Relaxed structures from a DFT study of a (100) superlattice of rutile TiO2 and HfO2; 3 and 1 cation planes in turn, stress-free

They can include metastable forms, forms that only their symmetry keeps from distorting, and reference structures, such as a clean host or a free molecule. Many lattices were held, and may come from another functional. Learned potentials proposed many of the starting structures, and made any amorphous part.

A crystal, started in the rutile structure (4 Hf, 32 O and 12 Ti atoms), loosely relaxed in PBEsol with the lattice free:
48
Lattice="-0.014 4.6488 6.0681 -0.0078 4.6412 -6.0622 -9.2997 0.0218 0.0047" pbc="T T T"
Ti -9.21 4.652 -5.929
O -8.323 3.744 -4.536
O -3.819 3.768 -4.539
O -0.809 5.514 -4.537
O -5.608 5.565 -4.532
Ti -4.714 4.649 -3.16
O -6.067 3.23 -3.021
O -1.338 3.291 -3.024
O -3.294 5.995 -3.018
O -7.866 6.082 -3.02
Ti -9.219 4.66 -2.897
Ti -6.963 2.335 -1.63
Ti -6.974 6.98 -1.627
Hf -2.312 2.321 -1.507
O -8.326 3.747 -1.502
O -3.822 3.771 -1.507
O -0.812 5.517 -1.506
O -5.611 5.568 -1.499
Hf -2.323 6.966 -1.504
Ti -4.72 4.654 -0.127
O -7.857 1.438 0.01
O -3.285 1.352 0.011
O -6.068 3.232 0.012
O -1.34 3.293 0.009
O -3.296 5.997 0.014
O -7.868 6.083 0.013
O -6.078 7.877 0.015
O -1.35 7.938 0.012
Ti -9.213 4.656 0.136
Ti -6.962 2.335 1.403
Ti -6.973 6.98 1.406
Hf -2.31 2.32 1.525
O -8.326 3.748 1.529
O -3.822 3.771 1.527
O -0.812 5.518 1.528
O -5.611 5.569 1.533
Hf -2.321 6.965 1.528
Ti -4.717 4.653 2.906
O -6.07 3.234 3.044
O -1.341 3.294 3.041
O -3.298 5.999 3.047
O -7.869 6.086 3.046
Ti -9.222 4.664 3.168
O -8.329 3.751 4.563
O -3.825 3.775 4.558
O -0.815 5.521 4.559
O -5.614 5.572 4.566
Ti -4.723 4.658 5.938

A crystal, started in the rutile structure (HfTi3O8), relaxed in PBEsol with the lattice free:
{"group": "P2", "cell": {"a": 4.646, "b": 3.037, "c": 9.3, "beta": 90.31}, "sites": [["Hf", "1d", 0.5, 0.4881, 0.5], ["O", "2e", 0.1886, 0.4867, 0.6618], ["O", "2e", 0.1975, 0.4841, 0.1461], ["O", "2e", 0.291, 0.9862, 0.3951], ["O", "2e", 0.3057, 0.9855, 0.9034], ["Ti", "1c", 0.5, 0.5342, 0], ["Ti", "2e", 0.001, 0.035, 0.242]]}

A crystal, started in the rutile structure (HfTi3O8), relaxed in r2SCAN+rVV10 with the lattice free:
{"group": "P2", "cell": {"a": 4.637, "b": 3.038, "c": 9.284, "beta": 90.26}, "sites": [["Hf", "1d", 0.5, 0.4902, 0.5], ["O", "2e", 0.1887, 0.4893, 0.6621], ["O", "2e", 0.1967, 0.488, 0.1463], ["O", "2e", 0.2907, 0.9891, 0.3952], ["O", "2e", 0.3065, 0.989, 0.9037], ["Ti", "1c", 0.5, 0.5236, 0], ["Ti", "2e", 0.0003, 0.0264, 0.2418]]}

A crystal, started in the rutile structure (HfTi3O8), relaxed in LDA with the lattice free:
{"group": "P2", "cell": {"a": 4.604, "b": 3.005, "c": 9.221, "beta": 90.16}, "sites": [["Hf", "1d", 0.5, 0.4914, 0.5], ["O", "2e", 0.1894, 0.4918, 0.6627], ["O", "2e", 0.196, 0.49, 0.1459], ["O", "2e", 0.289, 0.9904, 0.3949], ["O", "2e", 0.3072, 0.991, 0.9037], ["Ti", "1c", 0.5, 0.5187, 0], ["Ti", "2e", 0.0006, 0.0203, 0.7586]]}
